Relaxed surfaces of Cd3BeS4 (Pmn21)

Miller indices refer to the conventional cell with roughly a = 7.9 Å, b = 6.8 Å, c = 6.4 Å. A slab's termination, or an adsorbate's site, needn't be the most stable one. Unless it was free, the lattice is the bulk crystal's, which may come from another functional.

A (101) slab (12 Be, 36 Cd and 48 S atoms), relaxed in r2SCAN+rVV10 with the first 40 atoms held:
96
Lattice="10.1966 0 0 0 13.6683 0 0 0 29.3875" pbc="T T F"
Cd 5.625 2.238 11.763
Cd 0.527 4.596 11.763
Cd 5.625 9.072 11.763
Cd 0.527 11.43 11.763
S 10.115 2.176 12.193
S 5.017 4.658 12.193
S 10.115 9.01 12.193
S 5.017 11.493 12.193
Cd 2.046 1.045 13.05
Cd 7.144 5.789 13.05
Cd 2.046 7.879 13.05
Cd 7.144 12.623 13.05
S 6.432 1.219 13.916
S 1.333 5.615 13.916
S 6.432 8.053 13.916
S 1.333 12.449 13.916
Cd 8.7 2.238 14.292
Cd 3.602 4.596 14.292
Cd 8.7 9.072 14.292
Cd 3.602 11.43 14.292
S 3.298 2.176 14.972
S 8.396 4.658 14.972
S 3.298 9.01 14.972
S 8.396 11.493 14.972
Be 5.09 1.182 15.548
Be 10.188 5.652 15.548
Be 5.09 8.017 15.548
Be 10.188 12.486 15.548
S 9.734 0.809 16.1
S 4.636 6.025 16.1
S 9.734 7.643 16.1
S 4.636 12.859 16.1
Cd 1.511 2.238 16.765
Cd 6.609 4.596 16.765
Cd 1.511 9.072 16.765
Cd 6.609 11.43 16.765
S 6.001 2.176 17.195
S 0.902 4.658 17.195
S 6.001 9.01 17.195
S 0.902 11.493 17.195
S 3.54 1.438 7.177
S 8.639 5.397 7.177
Cd 7.143 7.1 8.315
Cd 2.045 13.403 8.315
Cd 5.545 0.96 8.489
Cd 0.446 5.874 8.489
S 0.156 1.323 8.74
S 5.254 5.511 8.74
S 0.173 8.346 8.745
S 5.271 12.156 8.745
Cd 2.382 2.535 9.136
Cd 7.48 4.299 9.136
Cd 2.277 9.064 9.659
Cd 7.375 11.439 9.659
S 7.332 1.985 9.935
S 2.233 4.849 9.935
S 7.419 8.965 9.973
S 2.32 11.537 9.973
Be 9.283 1.151 10.457
Be 4.185 5.683 10.457
Be 9.259 8.046 10.515
Be 4.16 12.456 10.515
S 3.61 0.85 11.015
S 8.708 5.984 11.015
S 3.678 7.659 11.102
S 8.776 12.844 11.102
Cd 8.095 1.036 18.027
Cd 2.997 5.798 18.027
Cd 8.109 7.804 18.017
Cd 3.01 12.698 18.017
S 2.441 1.312 18.936
S 7.54 5.522 18.936
S 2.24 8.06 18.943
S 7.338 12.442 18.943
Cd 4.52 9.092 19.241
Cd 9.619 11.41 19.241
Cd 4.845 2.271 19.513
Cd 9.943 4.563 19.513
Be 0.801 0.899 20.028
S 9.357 2.074 20.017
S 4.259 4.76 20.017
Be 5.9 5.935 20.028
S 9.241 9.004 19.952
S 4.143 11.499 19.952
Be 0.696 7.969 20.769
Be 5.794 12.534 20.769
S 5.558 7.622 21.119
S 0.46 12.88 21.119
S 5.695 0.847 21.324
S 0.597 5.987 21.324
Cd 7.28 9.501 21.421
Cd 2.182 11.002 21.421
Cd 8.138 0.09 21.469
Cd 3.04 6.744 21.469
S 1.7 8.843 22.357
S 6.798 11.659 22.357
